Relaxed crystal structures

Ho2PSe (Pmmn), relaxed in r2SCAN:
{"group": "Pmmn", "origin": 2, "cell": {"a": 3.992, "b": 5.651, "c": 8.089}, "sites": [["Ho", "2a", 0.25, 0.25, 0.1107], ["Ho", "2a", 0.25, 0.25, 0.647], ["P", "2b", 0.25, 0.75, 0.1248], ["Se", "2b", 0.25, 0.75, 0.6202]]}

La8P4Se3 (C2/m), relaxed in r2SCAN:
{"group": "C2/m", "cell": {"a": 12.101, "b": 12.135, "c": 8.552, "beta": 134.78}, "sites": [["La", "4g", 0, 0.244, 0], ["La", "4h", 0, 0.2443, 0.5], ["La", "4i", 0.2367, 0, 0.4849], ["La", "4i", 0.2423, 0, 0.9905], ["P", "2a", 0, 0, 0], ["P", "2c", 0, 0, 0.5], ["P", "4e", 0.25, 0.25, 0], ["Se", "2d", 0, 0.5, 0.5], ["Se", "4f", 0.25, 0.25, 0.5]]}

NbPSe (Immm), relaxed in r2SCAN:
{"group": "Immm", "cell": {"a": 3.515, "b": 4.834, "c": 12.423}, "sites": [["Nb", "4i", 0, 0, 0.3841], ["P", "4g", 0, 0.237, 0], ["Se", "4j", 0.5, 0, 0.2131]]}

Tb3PSe2 (Immm), relaxed in r2SCAN:
{"group": "Immm", "cell": {"a": 4.037, "b": 5.717, "c": 12.334}, "sites": [["Tb", "2a", 0, 0, 0], ["Tb", "4i", 0, 0, 0.3476], ["P", "2d", 0.5, 0, 0.5], ["Se", "4j", 0.5, 0, 0.1701]]}

Ho3P2Se (P-3m1), relaxed in r2SCAN:
{"group": "P-3m1", "cell": {"a": 3.992, "c": 9.855}, "sites": [["Ho", "1a", 0, 0, 0], ["Ho", "2d", "1/3", "2/3", 0.3146], ["P", "2d", "1/3", "2/3", 0.8351], ["Se", "1b", 0, 0, 0.5]]}

La6P2Se3S (C2/m), relaxed in r2SCAN:
{"group": "C2/m", "cell": {"a": 18.728, "b": 4.269, "c": 8.602, "beta": 103.99}, "sites": [["La", "4i", 0.1639, 0, 0.5944], ["La", "4i", 0.1709, 0, 0.0737], ["La", "4i", 0.4956, 0, 0.2574], ["P", "4i", 0.3341, 0, 0.1682], ["Se", "2a", 0, 0, 0], ["Se", "4i", 0.3337, 0, 0.6661], ["S", "2c", 0, 0, 0.5]]}

Pr3P2Se (P-3m1), relaxed in r2SCAN:
{"group": "P-3m1", "cell": {"a": 4.221, "c": 10.443}, "sites": [["Pr", "1a", 0, 0, 0], ["Pr", "2d", "1/3", "2/3", 0.3167], ["P", "2d", "1/3", "2/3", 0.8339], ["Se", "1b", 0, 0, 0.5]]}

ThPSe (P4/nmm), relaxed in r2SCAN:
{"group": "P4/nmm", "origin": 2, "cell": {"a": 4.094, "c": 8.398}, "sites": [["Th", "2c", 0.25, 0.25, 0.2504], ["P", "2a", 0.75, 0.25, 0], ["Se", "2c", 0.25, 0.25, 0.6311]]}

Hf2PSe2 (R-3m), relaxed in r2SCAN:
{"group": "R-3m", "cell": {"a": 3.714, "c": 28.421}, "sites": [["Hf", "6c", 0, 0, 0.3863], ["P", "3a", 0, 0, 0], ["Se", "6c", 0, 0, 0.2245]]}

CuThSe (P4/nmm), relaxed in r2SCAN:
{"group": "P4/nmm", "origin": 2, "cell": {"a": 4.014, "c": 8.534}, "sites": [["Th", "2c", 0.25, 0.25, 0.2581], ["Cu", "2a", 0.75, 0.25, 0], ["Se", "2c", 0.25, 0.25, 0.6273]]}

La3P2Se (P-3m1), relaxed in r2SCAN:
{"group": "P-3m1", "cell": {"a": 4.29, "c": 10.592}, "sites": [["La", "1a", 0, 0, 0], ["La", "2d", "1/3", "2/3", 0.3184], ["P", "2d", "1/3", "2/3", 0.8327], ["Se", "1b", 0, 0, 0.5]]}
